Relaxed crystal structures

SrSm2O4 (Fd-3m), relaxed in HSE06:
{"group": "Fd-3m", "origin": 2, "cell": {"a": 9.994}, "sites": [["Sr", "8a", 0.125, 0.125, 0.125], ["Sm", "16d", 0.5, 0.5, 0.5], ["O", "32e", 0.2654, 0.2654, 0.2654]]}

CaY2O4 (Fd-3m), relaxed in HSE06:
{"group": "Fd-3m", "origin": 2, "cell": {"a": 9.588}, "sites": [["Ca", "8a", 0.125, 0.125, 0.125], ["Y", "16d", 0.5, 0.5, 0.5], ["O", "32e", 0.2632, 0.2632, 0.2632]]}
